Relaxed crystal structures

Fe5Ga3 (Cmmm), relaxed in revTPSS:
{"group": "Cmmm", "cell": {"a": 7.263, "b": 7.37, "c": 3.576}, "sites": [["Fe", "2a", 0, 0, 0], ["Fe", "4e", 0.25, 0.25, 0], ["Fe", "4h", 0.255, 0, 0.5], ["Ga", "2b", 0.5, 0, 0], ["Ga", "4j", 0, 0.2342, 0.5]]}

Hf3MnPt12 (P4/mmm), relaxed in r2SCAN:
{"group": "P4/mmm", "cell": {"a": 3.99, "c": 15.904}, "sites": [["Hf", "1a", 0, 0, 0], ["Hf", "2g", 0, 0, 0.2558], ["Mn", "1b", 0, 0, 0.5], ["Pt", "1c", 0.5, 0.5, 0], ["Pt", "1d", 0.5, 0.5, 0.5], ["Pt", "2h", 0.5, 0.5, 0.2511], ["Pt", "4i", 0, 0.5, 0.1259], ["Pt", "4i", 0, 0.5, 0.3772]]}

PuSbTe (P4/nmm), relaxed in r2SCAN:
{"group": "P4/nmm", "origin": 2, "cell": {"a": 4.344, "c": 9.282}, "sites": [["Pu", "2c", 0.25, 0.25, 0.2772], ["Sb", "2a", 0.75, 0.25, 0], ["Te", "2c", 0.25, 0.25, 0.6337]]}
